Relaxed point defects in Cu2HgSnTeS3 (Cm)

Each is one defect in a periodic cell, named by the atoms that it adds and removes. Nearby atoms may have rearranged, and its site needn't be the most stable one. Unless it was free, the lattice is the bulk crystal's, which may come from another functional.

One S vacancy (Cu12Hg6S17Sn6Te6), relaxed in r2SCAN:
47
Lattice="-3.9764 -8.1271 5.6616 3.9764 -8.1271 -5.6616 8.2226 -4.0635 5.6567" pbc="T T T"
S 3.987 -12.189 -1.494
Te 4.296 -8.131 -1.405
Cu 4.044 -13.97 -0.052
Cu 4.024 -10.362 -0.113
Cu 4.049 -5.914 -0.089
Cu 0.012 -6.307 0.007
Cu 0.014 -1.81 0.028
Cu 8.06 -10.468 0.559
S 6.093 -14.3 1.01
S 2.014 -10.25 1.031
S 2.003 -14.127 1.052
S 10.162 -14.147 1.112
S 2.058 -6.027 1.073
S 2.041 -2.117 1.088
S 10.185 -10.28 1.183
S 5.981 -10.102 1.176
S 6.008 -6.153 1.174
Sn 5.561 -16.234 2.512
Hg 6.364 -12.352 2.649
Sn 1.98 -12.211 2.552
Hg 2.13 -8.159 2.582
Sn 1.896 -4.051 2.575
Sn 10.246 -12.247 2.673
Sn 6.008 -8.128 2.663
Hg 2.778 -16.258 2.804
S 0.159 -12.194 4.219
Te 7.782 -16.263 4.288
Te 4.121 -12.203 4.295
S 8.357 -12.196 4.276
S 4.148 -8.119 4.251
Te 4.036 -4.041 4.321
Te 0.017 -8.12 4.362
Te 8.129 -8.121 4.387
Cu 8.222 -18.465 5.619
Cu 8.211 -14.063 5.588
Cu 0.087 -10.386 5.623
Cu 4.197 -9.95 5.61
Cu 4.186 -6.292 5.619
Cu 4.094 -13.926 6.168
S 2.136 -10.042 6.673
S 6.211 -14.109 6.827
S 6.188 -10.24 6.764
Sn 6.099 -12.143 8.33
Hg 2.241 -12.01 8.29
Hg 6.317 -16.251 8.351
Hg 6.06 -8.133 8.351
S 4.235 -12.188 9.933

One S vacancy (Cu12Hg6S17Sn6Te6), loosely relaxed in HSE06:
47
Lattice="-3.9764 -8.1271 5.6616 3.9764 -8.1271 -5.6616 8.2226 -4.0635 5.6567" pbc="T T T"
S 3.973 -12.177 -1.559
Te 4.308 -8.138 -1.42
Cu 4.049 -13.94 -0.072
Cu 4.029 -10.366 -0.111
Cu 4.062 -5.918 -0.094
Cu 0.017 -6.317 0.005
Cu 0.023 -1.801 0.024
Cu 8.068 -10.423 0.58
S 6.099 -14.298 1.03
S 2.021 -14.119 1.078
S 10.177 -14.135 1.143
S 2.026 -10.257 1.088
S 2.064 -6.021 1.108
S 2.057 -2.152 1.115
S 10.208 -10.283 1.218
S 5.978 -10.094 1.224
S 6.012 -6.165 1.231
Sn 5.547 -16.239 2.489
Sn 1.994 -12.214 2.551
Hg 2.11 -8.148 2.607
Sn 1.894 -4.063 2.578
Hg 6.345 -12.376 2.675
Sn 10.279 -12.245 2.671
Sn 6.02 -8.131 2.671
Hg 2.75 -16.265 2.76
S 0.161 -12.21 4.163
S 8.379 -12.203 4.221
S 4.148 -8.116 4.207
Te 7.743 -16.262 4.255
Te 4.106 -12.236 4.295
Te 4.003 -4.007 4.323
Te 0.004 -8.12 4.374
Te 8.11 -8.121 4.38
Cu 8.232 -18.455 5.613
Cu 8.218 -14.066 5.583
Cu 0.108 -10.417 5.615
Cu 4.2 -9.954 5.594
Cu 4.192 -6.277 5.617
Cu 4.105 -13.97 6.18
S 2.141 -10.051 6.697
S 6.192 -10.267 6.81
S 6.228 -14.107 6.86
Sn 6.126 -12.155 8.341
Hg 2.213 -12.001 8.32
Hg 6.025 -8.135 8.345
Hg 6.294 -16.252 8.378
S 4.245 -12.184 9.876

One S vacancy (Cu12Hg6S17Sn6Te6, charge -1, atomic moments summing to 0.7 μB), loosely relaxed in HSE06:
47
Lattice="-3.9764 -8.1271 5.6616 3.9764 -8.1271 -5.6616 8.2226 -4.0635 5.6567" pbc="T T T"
S 4.027 -12.184 -1.547
Te 4.233 -8.145 -1.443
Cu 4.036 -13.948 -0.057
Cu 4.012 -10.36 -0.121
Cu 4.038 -5.934 -0.118
Cu 0.022 -14.404 -0.027
Cu 0.024 -1.778 0.037
Cu 8.055 -10.423 0.491
S 6.103 -14.314 1.003
S 2.023 -14.143 1.11
S 10.163 -14.126 1.124
S 2.01 -10.26 1.085
S 2.047 -6.03 1.098
S 2.046 -2.132 1.123
S 10.181 -10.296 1.188
S 5.977 -10.102 1.18
S 5.999 -6.168 1.196
Sn 5.629 -16.255 2.523
Sn 1.97 -12.233 2.536
Sn 1.916 -4.043 2.549
Hg 6.277 -12.38 2.614
Hg 2.111 -8.154 2.583
Sn 6.011 -8.139 2.634
Sn 10.197 -12.249 2.686
Hg 2.842 -16.258 3.036
S 0.142 -12.207 4.153
S 8.274 -12.189 4.206
S 4.156 -8.123 4.185
Te 7.874 -16.268 4.28
Te 4.071 -12.225 4.274
Te 4.032 -4.036 4.286
Te 0.01 -8.126 4.368
Te 8.101 -8.099 4.376
Cu 8.208 -14.052 5.574
Cu 0.094 -10.421 5.626
Cu 8.226 -10.371 5.644
Cu 4.202 -9.957 5.579
Cu 4.191 -6.297 5.61
Cu 4.095 -13.976 6.138
S 2.153 -10.067 6.673
S 6.187 -10.262 6.799
S 6.211 -14.116 6.855
Hg 6.283 -16.289 8.347
Sn 6.119 -12.156 8.327
Hg 2.226 -12.007 8.271
Hg 6.111 -8.114 8.339
S 4.245 -12.182 9.865

One S vacancy (Cu12Hg6S17Sn6Te6, charge -2), loosely relaxed in HSE06:
47
Lattice="-3.9764 -8.1271 5.6616 3.9764 -8.1271 -5.6616 8.2226 -4.0635 5.6567" pbc="T T T"
S 4.014 -12.162 -1.576
Te 4.326 -8.142 -1.572
Cu 3.989 -10.282 -0.169
Cu 4.042 -6.005 -0.162
Cu 4.025 -13.929 -0.075
Cu 0.052 -1.782 0.021
Cu 7.985 -10.297 0.451
S 6.145 -14.254 0.901
S 2.025 -14.151 1.086
S 10.181 -14.102 1.115
S 1.994 -10.255 1.065
S 2.053 -6.036 1.082
S 2.068 -2.141 1.098
S 10.143 -10.301 1.169
S 5.889 -10.167 1.288
S 5.932 -6.106 1.292
Sn 5.468 -16.257 2.344
Sn 1.957 -12.256 2.485
Sn 1.9 -4.032 2.51
Hg 2.077 -8.161 2.564
Sn 5.988 -8.143 2.615
Hg 6.261 -12.504 2.673
Sn 10.253 -12.226 2.696
S 0.131 -12.233 4.112
Te 7.753 -16.264 4.161
S 8.302 -12.204 4.186
S 4.139 -8.121 4.18
Te 4.047 -12.254 4.286
Te 8.088 -8.093 4.332
Te 3.996 -3.986 4.292
Te -0.012 -8.12 4.356
Hg 3.463 -16.264 4.558
Cu 8.185 -14.105 5.536
Cu 4.268 -9.962 5.537
Cu 4.246 -6.27 5.546
Cu 8.241 -18.391 5.608
Cu 0.091 -10.444 5.596
Cu 8.245 -10.369 5.609
Cu 4.038 -14.088 6.083
S 2.194 -10.127 6.558
S 6.18 -14.096 6.837
S 6.212 -10.255 6.791
Hg 6.281 -16.296 8.31
Sn 6.114 -12.148 8.313
Hg 2.206 -11.904 8.319
Hg 6.071 -8.073 8.377
S 4.25 -12.16 9.869

One Cu vacancy (Cu11Hg6S18Sn6Te6, charge -1), loosely relaxed in HSE06:
47
Lattice="-3.9764 -8.1271 5.6616 3.9764 -8.1271 -5.6616 8.2226 -4.0635 5.6567" pbc="T T T"
S 4.085 -12.188 -1.471
Te 3.955 -8.113 -1.345
Cu 4.155 -13.962 0.023
Cu 4.053 -10.365 -0.034
Cu 8.072 -9.914 -0.01
Cu 4.077 -5.866 -0.036
S 2.108 -14.014 1.103
S 10.071 -10.273 1.128
S 6.091 -6.204 1.147
S 2.034 -5.986 1.124
S 2.043 -2.106 1.135
S 6.159 -14.34 1.184
S 10.188 -14.145 1.16
S 2.038 -10.245 1.15
S 6.052 -10.074 1.153
Hg 2.083 -16.11 2.543
Sn 2.01 -12.171 2.649
Sn 10.056 -12.169 2.613
Hg 2.104 -8.122 2.64
Sn 6.027 -8.132 2.638
Sn 1.953 -4.043 2.613
Sn 6.072 -16.261 2.711
Hg 6.178 -12.204 2.671
S 4.127 -16.246 4.175
S 8.237 -12.277 4.234
S 0.116 -12.175 4.188
S 4.166 -8.116 4.205
Te 4.046 -4.048 4.345
Te 4.065 -12.162 4.421
Te 8.117 -8.152 4.377
Te -0.026 -8.093 4.356
Te 8.086 -16.548 4.483
Cu 8.238 -14.193 5.547
Cu 0.102 -10.354 5.638
Cu 8.218 -10.433 5.641
Cu 8.242 -5.863 5.602
Cu 4.168 -14.461 5.657
Cu 4.17 -9.898 5.692
Cu 4.206 -6.306 5.659
S 6.215 -14.179 6.786
S 6.207 -10.275 6.838
S 2.115 -10.038 6.821
Hg 6.273 -16.333 8.286
Hg 2.268 -12.179 8.336
Sn 6.106 -12.245 8.278
Hg 6.168 -8.096 8.392
S 4.288 -12.196 9.836

One Cu vacancy (Cu11Hg6S18Sn6Te6, atomic moments summing to 0.8 μB), loosely relaxed in HSE06:
47
Lattice="-3.9764 -8.1271 5.6616 3.9764 -8.1271 -5.6616 8.2226 -4.0635 5.6567" pbc="T T T"
S 4.079 -12.183 -1.478
Te 3.957 -8.108 -1.344
Cu 4.048 -10.365 -0.056
Cu 4.166 -13.948 0.012
Cu 8.072 -9.906 -0.024
Cu 4.08 -5.854 -0.049
S 2.12 -14.015 1.099
S 10.072 -10.275 1.11
S 2.037 -10.239 1.139
S 6.052 -10.077 1.145
S 6.089 -6.203 1.138
S 2.04 -5.988 1.118
S 2.04 -2.105 1.123
S 6.16 -14.333 1.176
S 10.189 -14.148 1.156
Hg 2.073 -16.116 2.519
Sn 2.013 -12.17 2.644
Sn 10.054 -12.168 2.604
Hg 2.093 -8.12 2.624
Sn 6.029 -8.134 2.634
Sn 1.957 -4.042 2.608
Sn 6.071 -16.262 2.704
Hg 6.174 -12.202 2.661
S 4.119 -16.246 4.169
S 8.231 -12.269 4.226
S 0.11 -12.17 4.179
S 4.157 -8.116 4.2
Te 4.047 -4.055 4.346
Te 4.066 -12.167 4.425
Te -0.023 -8.094 4.367
Te 8.121 -8.147 4.376
Te 8.091 -16.542 4.503
Cu 4.171 -14.475 5.65
Cu 8.24 -14.169 5.557
Cu 0.107 -10.361 5.624
Cu 8.222 -10.429 5.631
Cu 4.205 -6.316 5.645
Cu 8.239 -5.852 5.601
Cu 4.176 -9.895 5.68
S 6.214 -14.178 6.786
S 6.206 -10.271 6.825
S 2.12 -10.043 6.813
Hg 6.263 -16.345 8.268
Hg 2.268 -12.187 8.323
Sn 6.1 -12.24 8.283
Hg 6.157 -8.107 8.375
S 4.279 -12.182 9.84

Sn in place of one Cu atom (Cu11Hg6S18Sn7Te6, charge +3), loosely relaxed in HSE06:
48
Lattice="-3.9764 -8.1271 5.6616 3.9764 -8.1271 -5.6616 8.2226 -4.0635 5.6567" pbc="T T T"
Hg 6.097 -8.538 -2.815
S 4.087 -12.178 -1.425
Te 3.969 -8.088 -1.233
Cu 4.065 -14.009 -0.026
Cu 4.096 -10.356 -0.001
Cu 8.16 -9.937 -0.037
Cu 0.026 -6.37 -0.013
Cu 4.076 -5.841 0.032
Cu -0.009 -1.872 0.024
Cu 0.032 -9.799 0.112
S 6.081 -14.315 1.124
S 10.145 -14.173 1.125
S 2.052 -10.234 1.136
S 6.139 -10.051 1.113
S 6.124 -6.224 1.098
S 2.034 -6.024 1.134
S 2.038 -2.222 1.134
S 2.06 -14.156 1.258
S 10.129 -10.247 1.256
Sn 5.924 -16.273 2.536
Hg -1.733 -4.132 2.535
Hg 6.16 -12.136 2.592
Sn 6.02 -8.134 2.621
Sn 10.129 -12.332 2.698
Sn 1.957 -12.078 2.689
Hg 2.127 -8.092 2.659
Sn 1.971 -4.141 2.667
Hg -1.947 -11.848 2.842
S 4.2 -16.253 4.222
Te 8.168 -16.03 4.224
S 0.11 -12.192 4.233
S 8.219 -12.207 4.162
S 4.169 -8.128 4.18
Te 4.074 -12.215 4.345
Te 8.088 -8.167 4.38
Te 0 -8.144 4.396
Te 4.067 -4.084 4.409
Sn 8.22 -18.39 5.593
Cu 4.165 -14.436 5.628
Cu 4.179 -9.942 5.566
Cu 4.141 -6.351 5.64
Cu 0.114 -10.392 5.67
S 6.179 -10.25 6.745
S 2.168 -10.074 6.745
S 6.173 -14.071 6.777
Hg 1.936 -12.22 8.101
Sn 6.203 -12.138 8.258
S 4.232 -12.261 9.845

Sn in place of one Cu atom (Cu11Hg6S18Sn7Te6, charge +1), relaxed in HSE06:
48
Lattice="-3.9764 -8.1271 5.6616 3.9764 -8.1271 -5.6616 8.2226 -4.0635 5.6567" pbc="T T T"
S 4.13 -12.106 -1.449
Te 3.965 -8.041 -1.354
Cu 7.997 -9.941 -0.096
Cu 4.327 -13.871 0
Cu 4.046 -10.27 -0.039
Cu 0.083 -10.066 0.018
Cu 4.036 -5.812 -0.044
Sn 0.06 -14.991 0.253
S 6.081 -6.278 1.02
S 6.04 -10.081 1.136
S 2.018 -5.928 1.105
S 2.034 -2.046 1.117
S 6.253 -14.329 1.199
S 10.198 -14.161 1.168
S 2.072 -10.151 1.184
S 2.419 -13.914 1.315
S 9.859 -10.238 1.274
Sn 6.01 -8.13 2.6
Sn 1.96 -3.994 2.595
Sn 6.059 -16.284 2.651
Hg 2.18 -16.2 2.668
Hg 6.149 -12.159 2.652
Sn 10.011 -12.248 2.678
Sn 2.081 -12.004 2.747
Hg 2.084 -8 2.658
Hg -1.871 -4.121 2.684
S 4.204 -16.24 4.207
S 0.139 -12.121 4.202
S 4.16 -8.077 4.165
S 8.199 -12.319 4.255
Te 4.067 -4.067 4.308
Te 8.175 -16.445 4.426
Te 8.085 -8.21 4.367
Te -0.076 -8.01 4.362
Te 4.123 -12.138 4.493
Cu 4.202 -14.456 5.649
Cu 8.235 -10.468 5.623
Cu 0.071 -10.278 5.589
Cu 4.196 -9.839 5.631
Cu 4.258 -6.314 5.636
Cu 8.225 -5.943 5.618
S 6.25 -14.18 6.735
S 2.126 -9.987 6.714
S 6.213 -10.223 6.778
Hg 1.968 -12.19 7.987
Sn 6.154 -12.215 8.169
Hg 6.275 -16.113 8.408
S 4.126 -12.53 9.436

One interstitial S atom (Cu12Hg6S19Sn6Te6), loosely relaxed in r2SCAN:
49
Lattice="-3.9764 -8.1271 5.6616 3.9764 -8.1271 -5.6616 8.2226 -4.0635 5.6567" pbc="T T T"
S 3.972 -12.316 -1.59
Te 8 -12.05 -1.224
Te 4.035 -8.22 -1.195
Cu 3.668 -10.623 -0.166
Cu 0.138 -14.406 -0.056
Cu 4.089 -14.034 -0.09
Cu 8.508 -9.796 -0.086
Cu 0.056 -6.318 0.046
Cu 4.116 -5.888 0
Cu 0.069 -1.749 0.013
S 6.545 -9.153 0.817
S 6.119 -14.33 0.984
S 2.102 -14.156 1.091
S 10.195 -14.064 1.051
S 1.793 -10.278 1.088
S 10.358 -10.229 1.122
S 2.08 -6.007 1.112
S 6.109 -5.845 1.14
S 2.093 -2.076 1.102
S 5.241 -10.6 1.46
Sn 6.085 -16.218 2.516
Sn 1.942 -12.216 2.608
Sn 10.18 -12.181 2.648
Hg 2.21 -8.2 2.608
Sn 1.949 -4.032 2.601
Hg 2.155 -16.246 2.672
Sn 6.142 -7.69 2.734
Hg 6.355 -12.497 2.753
S 4.286 -16.132 4.151
S 0.105 -12.234 4.239
S 4.222 -8.057 4.222
Te 8.146 -16.237 4.286
Te 4.044 -12.171 4.343
S 8.308 -12.166 4.275
Te 0.013 -8.16 4.301
Te 8.203 -8.086 4.471
Cu 4.086 -14.367 5.629
Cu 8.081 -14.005 5.608
Cu 0.108 -10.399 5.587
Cu 4.184 -9.91 5.565
Cu 4.205 -6.233 5.568
S 6.102 -14.151 6.74
S 6.179 -10.308 6.675
S 2.147 -10.013 6.673
Hg 6.217 -8.137 8.092
Hg 6.289 -16.226 8.304
Sn 6.107 -12.203 8.252
Hg 2.198 -11.923 8.397
S 4.289 -12.161 9.903

One interstitial S atom (Cu12Hg6S19Sn6Te6), loosely relaxed in HSE06:
49
Lattice="-3.9764 -8.1271 5.6616 3.9764 -8.1271 -5.6616 8.2226 -4.0635 5.6567" pbc="T T T"
S 3.982 -12.333 -1.657
Te 7.986 -12.069 -1.236
Te 4.037 -8.231 -1.213
Cu 3.661 -10.635 -0.21
Cu 4.086 -14.032 -0.088
Cu 8.489 -9.807 -0.085
Cu 0.129 -14.416 -0.026
Cu 0.07 -6.33 0.043
Cu 4.116 -5.895 -0.015
Cu 0.067 -1.731 0.002
S 6.487 -9.146 0.811
S 6.134 -14.343 1.025
S 2.102 -14.137 1.135
S 10.202 -14.054 1.095
S 1.795 -10.281 1.11
S 2.091 -5.987 1.143
S 2.092 -2.082 1.145
S 10.335 -10.235 1.177
S 6.12 -5.849 1.183
S 5.236 -10.616 1.448
Sn 6.086 -16.22 2.527
Sn 1.968 -12.197 2.609
Hg 2.175 -8.182 2.592
Sn 1.979 -4.029 2.613
Hg 2.155 -16.233 2.671
Sn 10.211 -12.181 2.662
Sn 6.158 -7.685 2.742
Hg 6.327 -12.487 2.75
S 4.284 -16.142 4.112
S 4.222 -8.059 4.146
S 0.126 -12.235 4.185
S 8.315 -12.164 4.205
Te 8.144 -16.252 4.286
Te 4.041 -12.18 4.339
Te 0.011 -8.167 4.305
Te 8.2 -8.085 4.467
Cu 4.183 -9.901 5.549
Cu 4.102 -14.377 5.64
Cu 8.067 -14.008 5.574
Cu 0.105 -10.409 5.594
Cu 4.217 -6.258 5.58
S 6.191 -10.312 6.702
S 2.147 -9.999 6.708
S 6.112 -14.136 6.789
Hg 6.2 -8.134 8.095
Hg 6.292 -16.214 8.317
Sn 6.12 -12.188 8.258
Hg 2.18 -11.914 8.392
S 4.292 -12.141 9.847

One interstitial S atom (Cu12Hg6S19Sn6Te6, charge -2), relaxed in HSE06:
49
Lattice="-3.9764 -8.1271 5.6616 3.9764 -8.1271 -5.6616 8.2226 -4.0635 5.6567" pbc="T T T"
Hg 6.102 -8.334 -2.989
Te 3.958 -7.997 -1.321
Te 8.035 -12.11 -1.129
S 4.236 -12.025 -1.104
Cu 4.496 -5.68 -0.119
Cu 4.048 -13.961 0.077
Cu 4.062 -10.145 0.115
Cu 8.118 -9.811 0.055
Cu 0.021 -1.977 0.079
S 1.985 -10.255 1.144
S 10.178 -10.246 1.133
S 6.488 -5.921 1.05
S 6.061 -14.26 1.225
S 1.976 -14.237 1.151
S 10.165 -14.16 1.208
S 6.064 -9.707 1.177
S 2.022 -2.283 1.235
S 0.29 -5.547 1.642
S 3.434 -6.404 1.782
Sn 1.884 -12.253 2.536
Hg 6.092 -11.856 2.531
Sn 6.083 -16.228 2.618
Sn 10.1 -12.198 2.594
Sn 5.601 -7.685 2.588
Hg -1.605 -4.218 2.67
Hg 2.016 -8.243 2.773
Hg 10.015 -8.213 2.772
Sn 1.964 -4.265 2.77
S 8.168 -12.275 4.078
S 0.045 -12.131 4.133
Te 8.29 -16.364 4.21
S 4.234 -16.215 4.185
Te 3.992 -12.216 4.232
Te 7.787 -8.134 4.279
Te -0.112 -8.09 4.412
S 4.091 -8.192 4.498
Cu 7.658 -10.522 5.384
Cu 8.272 -14.104 5.505
Cu 8.22 -18.565 5.609
Cu 4.456 -14.423 5.589
Cu -0.029 -10.358 5.632
Cu 3.755 -10.081 5.636
Cu 4.135 -6.283 5.75
S 5.718 -10.646 6.671
S 6.365 -14.307 6.825
S 1.899 -10.091 6.905
Sn 6.064 -12.354 8.264
Hg 2.198 -12.182 8.456
S 4.291 -12.342 9.942

S in place of one Cu atom (Cu11Hg6S19Sn6Te6, charge -1), loosely relaxed in r2SCAN:
48
Lattice="-3.9764 -8.1271 5.6616 3.9764 -8.1271 -5.6616 8.2226 -4.0635 5.6567" pbc="T T T"
S 4.147 -12.196 -1.406
Te 4.056 -8.082 -1.266
Cu 7.816 -9.661 -0.161
Cu 3.973 -10.356 -0.08
Cu 0.097 -6.39 -0.038
Cu 4.131 -5.813 0.029
Cu 0.095 -1.896 -0.049
Cu 4.291 -13.924 0.095
S 10.778 -11.148 0.73
S 2.207 -13.97 1.012
S 6.277 -14.301 1.145
S 2.015 -10.217 1.097
S 5.933 -10.059 1.087
S 6.149 -6.152 1.099
S 2.098 -5.963 1.107
S 2.116 -2.116 1.093
S 9.401 -9.783 1.458
Hg 2.02 -16.097 2.414
Sn 10.245 -12.575 2.648
Sn 2.078 -12.155 2.608
Hg 6.33 -12.108 2.629
Hg 2.203 -8.121 2.631
Sn 6.069 -8.107 2.607
Sn 6.107 -16.227 2.687
Hg -1.727 -11.926 2.748
Sn 2.046 -4.026 2.665
S 4.084 -16.087 4.065
S 8.355 -12.288 4.223
S 4.228 -8.05 4.243
S 0.241 -12.134 4.289
Te 4.151 -12.078 4.365
Te 8.181 -8.192 4.358
Te 0.056 -8.043 4.362
Te 4.169 -3.939 4.432
Te 8.096 -16.559 4.54
Cu 8.284 -14.172 5.499
Cu 4.174 -14.357 5.574
Cu 0.187 -10.275 5.646
Cu 4.226 -9.847 5.66
Cu 4.327 -6.257 5.671
S 6.238 -14.134 6.641
S 6.273 -10.338 6.731
S 2.195 -10.016 6.779
S 6.329 -6.369 6.808
Sn 6.202 -12.283 8.217
Hg 2.329 -12.144 8.326
Hg 6.228 -8.387 8.46
S 4.392 -12.344 9.781

S in place of one Cu atom (Cu11Hg6S19Sn6Te6, atomic moments summing to 0.8 μB), loosely relaxed in r2SCAN:
48
Lattice="-3.9764 -8.1271 5.6616 3.9764 -8.1271 -5.6616 8.2226 -4.0635 5.6567" pbc="T T T"
Hg 2.002 -12.234 -2.767
S 4.151 -12.15 -1.335
Te 3.977 -8.074 -1.343
Cu 0.145 -10.18 -0.151
Cu 4.068 -10.287 -0.025
Cu 8.053 -9.834 0.032
Cu 4.046 -5.831 -0.042
Cu 4.231 -13.889 0.142
Cu 0.02 -1.915 0.519
S 6.095 -6.181 0.997
S 2.189 -13.95 1.146
S 2.064 -10.192 1.112
S 6.051 -10.002 1.145
S 2.049 -5.984 1.11
S 6.211 -14.235 1.188
S 9.956 -10.134 1.236
S 10.084 -14.206 1.309
S 2.144 -2.134 1.264
Hg 2.142 -16.039 2.58
Sn 10.035 -12.101 2.629
Sn 6.049 -8.026 2.638
Sn 6.119 -16.18 2.714
Sn 2.006 -12.096 2.677
Hg 6.248 -12.075 2.708
Hg 2.041 -8.113 2.678
Sn 2.016 -4.113 2.721
S 4.166 -16.23 4.214
S 4.16 -8.027 4.207
S 8.273 -12.263 4.32
S 0.115 -12.115 4.257
Te -0.126 -7.999 4.389
Te 8.137 -8.026 4.447
Te 4.164 -4.014 4.421
Te 8.108 -16.669 4.547
Te 4.113 -12.096 4.462
Cu 4.191 -14.428 5.576
Cu 0.059 -10.279 5.61
Cu 8.282 -10.338 5.552
Cu 4.242 -9.806 5.621
Cu 4.221 -6.288 5.681
S 6.303 -14.198 6.57
S 2.135 -9.83 6.637
S 6.261 -10.111 6.693
Hg 1.826 -11.995 7.882
Sn 6.284 -12.185 7.966
Hg 6.264 -16.134 8.332
S 4.143 -12.654 9.065
S 4.394 -12.022 10.956

S in place of one Cu atom (Cu11Hg6S19Sn6Te6, charge +1), relaxed in HSE06:
48
Lattice="-3.9764 -8.1271 5.6616 3.9764 -8.1271 -5.6616 8.2226 -4.0635 5.6567" pbc="T T T"
S 4.095 -12.164 -1.421
Te 3.945 -8.081 -1.323
S 0.525 -14.905 -0.642
Cu 4.036 -10.323 -0.042
Cu 7.996 -9.92 -0.02
Cu 4.052 -5.842 -0.026
Cu 4.306 -13.894 0.112
Cu 0.093 -9.863 0.17
S 6.117 -6.278 1.067
S 2.022 -5.923 1.131
S 10.194 -14.108 1.164
S 2.085 -10.169 1.214
S 9.931 -10.239 1.19
S 6.02 -10.084 1.166
S 2.02 -2.023 1.153
S 6.258 -14.373 1.268
S 2.313 -13.88 1.275
Hg 5.755 -4.099 2.299
Hg 2.043 -16.042 2.576
Sn 10.056 -12.143 2.63
Sn 6.021 -8.148 2.646
Sn 1.922 -3.98 2.622
Sn 5.988 -16.349 2.679
Hg 6.153 -12.143 2.694
Hg 2.088 -7.994 2.684
Sn 2.05 -12.039 2.78
S 4.119 -16.279 4.188
S 8.228 -12.301 4.231
S 0.115 -12.128 4.24
S 4.162 -8.094 4.199
Te 8.108 -8.136 4.384
Te -0.058 -8.019 4.396
Te 4.019 -4.054 4.362
Te 8.173 -16.594 4.498
Te 4.118 -12.16 4.515
Cu 4.21 -14.501 5.616
Cu 8.221 -10.435 5.629
Cu 0.051 -10.284 5.62
Cu 8.231 -5.884 5.614
Cu 4.222 -9.867 5.659
Cu 4.238 -6.317 5.652
S 6.248 -14.268 6.748
S 2.135 -10.029 6.731
S 6.221 -10.212 6.833
Sn 6.245 -12.268 8.124
Hg 6.3 -8.045 8.35
Hg 6.311 -16.385 8.362
S 4.153 -12.399 9.495

S in place of one Cu atom (Cu11Hg6S19Sn6Te6, atomic moments summing to 0.8 μB), loosely relaxed in HSE06:
48
Lattice="-3.9764 -8.1271 5.6616 3.9764 -8.1271 -5.6616 8.2226 -4.0635 5.6567" pbc="T T T"
Hg 1.981 -12.215 -2.791
S 4.133 -12.143 -1.403
Te 3.986 -8.087 -1.354
Cu 0.126 -10.199 -0.175
Cu 0.06 -6.314 -0.065
Cu 4.054 -5.838 -0.061
Cu 4.089 -10.302 0.004
Cu 8.067 -9.854 0
Cu 4.192 -13.9 0.109
Cu 0.004 -1.953 0.456
S 6.114 -6.177 1.057
S 2.061 -5.961 1.15
S 6.182 -14.247 1.221
S 2.142 -13.922 1.151
S 2.062 -10.191 1.15
S 9.993 -10.154 1.232
S 6.079 -9.985 1.193
S 10.077 -14.173 1.301
S 2.125 -2.1 1.271
Hg 2.135 -15.977 2.62
Sn 10.064 -12.096 2.638
Sn 6.122 -16.182 2.71
Sn 2.037 -12.081 2.683
Hg 6.223 -12.073 2.718
Hg 2.047 -8.1 2.669
Sn 6.049 -8.023 2.655
Sn 2.005 -4.076 2.699
S 4.175 -16.224 4.161
S 0.127 -12.118 4.197
S 4.157 -8.028 4.165
S 8.266 -12.27 4.263
Te 4.104 -12.105 4.445
Te 8.142 -8.068 4.416
Te -0.11 -8.005 4.354
Te 4.146 -4.007 4.38
Te 8.096 -16.68 4.508
Cu 4.21 -14.438 5.596
Cu 0.056 -10.284 5.59
Cu 4.229 -9.809 5.615
Cu 4.192 -6.275 5.666
S 6.307 -14.184 6.633
S 6.252 -10.147 6.743
S 2.126 -9.843 6.678
Hg 1.832 -12 7.91
Sn 6.293 -12.192 8.011
Hg 6.277 -16.167 8.318
S 4.16 -12.633 9.134
S 4.438 -11.999 11.007

S in place of one Cu atom (Cu11Hg6S19Sn6Te6, charge -1), loosely relaxed in HSE06:
48
Lattice="-3.9764 -8.1271 5.6616 3.9764 -8.1271 -5.6616 8.2226 -4.0635 5.6567" pbc="T T T"
S 4.153 -12.205 -1.46
Te 4.085 -8.117 -1.272
Cu 7.805 -9.663 -0.228
Cu 0.065 -1.874 -0.064
Cu 3.997 -10.391 -0.049
Cu 0.114 -6.382 -0.048
Cu 4.121 -5.829 0.002
Cu 4.251 -13.945 0.067
S 10.72 -11.165 0.773
S 2.157 -13.947 1.044
S 2.024 -10.212 1.137
S 5.963 -10.046 1.141
S 6.147 -6.162 1.141
S 2.105 -5.946 1.149
S 2.096 -2.118 1.129
S 6.252 -14.307 1.171
S 9.408 -9.731 1.422
Hg 2.03 -16.08 2.402
Sn 2.099 -12.139 2.615
Hg 6.319 -12.126 2.625
Hg 2.181 -8.101 2.637
Sn 6.102 -8.103 2.621
Sn 6.129 -16.219 2.688
Sn 10.268 -12.594 2.659
Sn 2.063 -4.016 2.671
Hg -1.738 -11.92 2.753
S 4.096 -16.062 3.999
S 8.373 -12.286 4.158
S 0.257 -12.137 4.232
S 4.234 -8.047 4.176
Te 8.172 -8.175 4.348
Te 4.167 -12.103 4.364
Te 0.045 -8.071 4.359
Te 4.163 -3.948 4.417
Te 8.086 -16.584 4.534
Cu 8.283 -14.183 5.47
Cu 4.19 -14.394 5.617
Cu 4.212 -9.847 5.633
Cu 0.187 -10.3 5.673
Cu 4.313 -6.271 5.675
S 6.262 -14.108 6.689
S 6.276 -10.339 6.75
S 2.201 -10.006 6.816
S 6.312 -6.374 6.852
Sn 6.207 -12.261 8.223
Hg 2.328 -12.135 8.33
Hg 6.218 -8.399 8.466
S 4.397 -12.297 9.752
